Relaxed structures: P-3m1 CaCd2Sb2(10-11) on P42/mnm SnO2(101)

2 cells of CaCd2Sb2(10-11) on 3 of SnO2(101), with [1-210] along [010]; the film is strained by +1.8% and +0.1% in the plane and −0.4% along its normal. The learned potential PET-MAD placed the film on the substrate, for up to three pairs of terminations. DFT then relaxed up to 6 Å on each side of the interface, with the rest of the substrate held and the rest of the film rigid, and the same atoms of each slab alone.

The interface (14 Ca, 28 Cd, 84 O, 28 Sb and 42 Sn atoms), relaxed in r2SCAN+rVV10:
196
Lattice="4.7519 0 0 0 17.195 0 0 0 56" pbc="T T F"
O 0.876 0.989 7.191
O 1.494 3.852 7.19
O 0.876 6.72 7.191
O 1.494 9.583 7.19
O 0.876 12.452 7.191
O 1.494 15.315 7.19
Sn 2.195 2.227 8.064
Sn 0.182 5.092 8.064
Sn 2.195 7.959 8.064
Sn 0.182 10.824 8.064
Sn 2.195 13.69 8.064
Sn 0.182 16.555 8.064
O 3.286 0.513 8.762
O 3.84 3.379 8.764
O 3.286 6.245 8.762
O 3.84 9.11 8.764
O 3.286 11.977 8.762
O 3.84 14.842 8.764
O 1.455 2.027 9.945
O 0.92 4.892 9.946
O 1.455 7.759 9.945
O 0.92 10.623 9.946
O 1.455 13.49 9.945
O 0.92 16.355 9.946
Sn 2.407 0.357 10.671
Sn 4.72 3.222 10.671
Sn 2.407 6.088 10.671
Sn 4.72 8.953 10.671
Sn 2.407 11.82 10.671
Sn 4.72 14.685 10.671
O 3.825 1.568 11.492
O 3.3 4.433 11.49
O 3.825 7.3 11.492
O 3.3 10.165 11.49
O 3.825 13.031 11.492
O 3.3 15.896 11.49
O 1.452 0.232 12.519
O 0.923 3.098 12.519
O 1.452 5.964 12.519
O 0.923 8.829 12.519
O 1.452 11.695 12.519
O 0.923 14.561 12.519
Sn 0 1.436 13.331
Sn 2.376 4.302 13.331
Sn 0 7.168 13.331
Sn 2.376 10.034 13.331
Sn 0 12.899 13.331
Sn 2.376 15.765 13.331
O 3.3 2.64 14.143
O 3.828 5.506 14.143
O 3.3 8.372 14.143
O 3.828 11.238 14.143
O 3.3 14.104 14.143
O 3.828 16.97 14.143
O 0.923 1.306 15.176
O 1.452 4.172 15.176
O 0.923 7.037 15.176
O 1.452 9.903 15.176
O 0.923 12.769 15.176
O 1.452 15.635 15.176
Sn 2.376 2.51 15.988
Sn 0 5.376 15.988
Sn 2.376 8.242 15.988
Sn 0 11.107 15.988
Sn 2.376 13.973 15.988
Sn 0 16.839 15.988
O 3.3 0.848 16.8
O 3.828 3.714 16.8
O 3.3 6.58 16.8
O 3.828 9.446 16.8
O 3.3 12.312 16.8
O 3.828 15.178 16.8
O 1.452 2.38 17.833
O 0.923 5.246 17.833
O 1.452 8.111 17.833
O 0.923 10.977 17.833
O 1.452 13.843 17.833
O 0.923 16.709 17.833
Sn 2.376 0.718 18.645
Sn 0 3.584 18.645
Sn 2.376 6.45 18.645
Sn 0 9.316 18.645
Sn 2.376 12.181 18.645
Sn 0 15.047 18.645
O 3.828 1.922 19.457
O 3.3 4.788 19.457
O 3.828 7.654 19.457
O 3.3 10.52 19.457
O 3.828 13.386 19.457
O 3.3 16.251 19.457
O 1.458 0.575 20.506
O 0.929 3.438 20.472
O 1.441 6.339 20.483
O 0.918 9.172 20.506
O 1.447 12.036 20.472
O 0.935 14.936 20.483
Sn 0.002 1.76 21.27
Sn 2.352 4.697 21.272
Sn 2.374 10.357 21.27
Sn 0.024 13.295 21.272
Sn 0.011 7.518 21.356
Sn 2.365 16.116 21.356
O 3.288 2.997 21.966
O 3.84 11.595 21.966
O 3.814 5.864 22.137
O 3.313 14.461 22.136
O 3.767 0.172 22.168
O 3.36 8.77 22.168
O 1.355 4.455 23.068
O 1.02 13.052 23.068
O 0.808 1.671 23.191
O 0.982 7.382 23.217
O 1.568 10.268 23.191
O 1.395 15.981 23.218
Sn 2.397 2.784 23.724
Sn 4.73 11.381 23.724
Sn 4.709 5.648 24.009
Sn 2.419 14.245 24.008
Sn 4.618 -0.001 24.06
Sn 2.51 8.596 24.06
O 3.56 4.051 24.747
O 3.567 12.648 24.747
O 3.393 6.971 24.798
O 3.735 15.568 24.797
O 3.164 1.33 24.858
O 3.963 9.927 24.858
Ca 3.305 2.82 26.647
Ca 3.821 11.417 26.647
Sb 0.842 4.9 26.785
Sb 1.535 13.497 26.786
Cd 3.109 6.392 26.911
Cd 4.019 14.988 26.91
Sb 0.408 0.443 27.159
Sb 1.963 9.041 27.158
Cd 4.421 8.409 28.462
Cd 2.701 16.999 28.46
Cd 0.126 4.698 29.573
Cd 2.24 13.294 29.575
Sb 2.514 3.146 30.222
Sb 4.605 11.742 30.223
Ca 0.176 0.997 30.635
Ca 2.191 9.593 30.636
Sb 4.699 7.273 31.006
Sb 2.417 15.871 31.007
Cd 2.37 5.791 31.645
Cd 4.746 14.388 31.645
Cd 2.374 2.664 33.093
Cd 4.75 11.262 33.093
Sb 4.75 1.227 33.813
Sb 2.374 9.825 33.813
Ca 4.749 7.572 34.147
Ca 2.373 16.17 34.147
Sb 2.371 5.326 34.482
Sb 4.747 13.923 34.482
Cd 4.746 3.888 35.197
Cd 2.37 12.485 35.197
Cd 4.75 0.761 36.645
Cd 2.374 9.359 36.645
Sb 4.75 7.922 37.364
Sb 2.374 16.519 37.364
Ca 2.373 5.67 37.698
Ca 4.749 14.267 37.698
Sb 4.747 3.423 38.033
Sb 2.371 12.021 38.033
Cd 2.37 1.985 38.748
Cd 4.746 10.582 38.748
Cd 4.75 7.456 40.196
Cd 2.374 16.053 40.196
Sb 2.374 6.019 40.915
Sb 4.75 14.617 40.915
Ca 4.749 3.767 41.249
Ca 2.373 12.364 41.249
Sb 2.371 1.52 41.584
Sb 4.747 10.118 41.584
Cd 4.746 0.082 42.299
Cd 2.37 8.679 42.299
Cd 2.374 5.553 43.747
Cd 4.75 14.15 43.747
Sb 4.75 4.116 44.467
Sb 2.374 12.714 44.467
Ca 2.373 1.868 44.839
Ca 4.749 10.466 44.839
Sb 2.373 8.202 45.106
Sb 4.749 16.799 45.106
Cd 4.75 6.734 45.931
Cd 2.374 15.332 45.931
Cd 0.003 3.466 47.21
Cd 2.379 12.064 47.21
Sb 2.375 2.122 48.178
Ca 2.373 8.524 48.211
Sb 4.751 10.72 48.178
Ca 4.749 17.121 48.211
Cd 2.379 4.851 48.85
Sb 0.001 6.371 48.779
Cd 0.003 13.448 48.85
Sb 2.377 14.968 48.779

The strained slab of P-3m1 CaCd2Sb2(10-11) alone (14 Ca, 28 Cd and 28 Sb atoms), relaxed in r2SCAN+rVV10:
70
Lattice="4.7519 0 0 0 17.195 0 0 0 35.84" pbc="T T F"
Sb 4.747 4.936 6.834
Cd 2.372 6.457 6.84
Sb 2.371 13.534 6.834
Cd 4.747 15.054 6.841
Sb 4.748 0.597 7.426
Ca 2.371 2.799 7.417
Sb 2.371 9.195 7.426
Ca 4.747 11.396 7.418
Cd 4.747 7.876 8.416
Cd 2.372 16.475 8.418
Cd 4.746 4.628 9.699
Cd 2.37 13.226 9.699
Sb 2.37 3.134 10.507
Sb 4.746 11.731 10.507
Ca 4.746 0.879 10.776
Ca 2.37 9.476 10.776
Sb 4.745 7.23 11.174
Sb 2.369 15.828 11.174
Cd 2.368 5.764 11.862
Cd 4.744 14.362 11.862
Cd 2.372 2.638 13.31
Cd 4.748 11.236 13.31
Sb 4.748 1.201 14.029
Sb 2.372 9.799 14.029
Ca 4.747 7.546 14.364
Ca 2.371 16.144 14.364
Sb 2.37 5.3 14.698
Sb 4.746 13.897 14.698
Cd 4.744 3.862 15.413
Cd 2.368 12.459 15.413
Cd 4.748 0.735 16.861
Cd 2.372 9.333 16.861
Sb 4.748 7.896 17.581
Sb 2.372 16.493 17.581
Ca 2.371 5.643 17.915
Ca 4.747 14.241 17.915
Sb 4.746 3.397 18.25
Sb 2.37 11.994 18.25
Cd 2.368 1.959 18.964
Cd 4.744 10.556 18.964
Cd 4.748 7.43 20.412
Cd 2.372 16.027 20.412
Sb 2.372 5.993 21.132
Sb 4.748 14.59 21.132
Ca 4.747 3.74 21.466
Ca 2.371 12.338 21.466
Sb 2.37 1.494 21.801
Sb 4.746 10.091 21.801
Cd 4.744 0.056 22.515
Cd 2.368 8.653 22.515
Cd 2.372 5.527 23.963
Cd 4.748 14.124 23.963
Sb 4.748 4.09 24.683
Sb 2.372 12.688 24.683
Ca 2.372 1.842 25.055
Ca 4.747 10.44 25.055
Sb 2.371 8.176 25.322
Sb 4.747 16.773 25.322
Cd 4.748 6.708 26.148
Cd 2.372 15.306 26.148
Cd 0.001 3.44 27.427
Cd 2.377 12.037 27.427
Sb 2.373 2.096 28.394
Ca 2.371 8.498 28.427
Sb 4.749 10.694 28.394
Ca 4.747 17.095 28.427
Sb 4.751 6.345 28.995
Sb 2.375 14.942 28.995
Cd 2.377 4.825 29.066
Cd 0.001 13.422 29.066
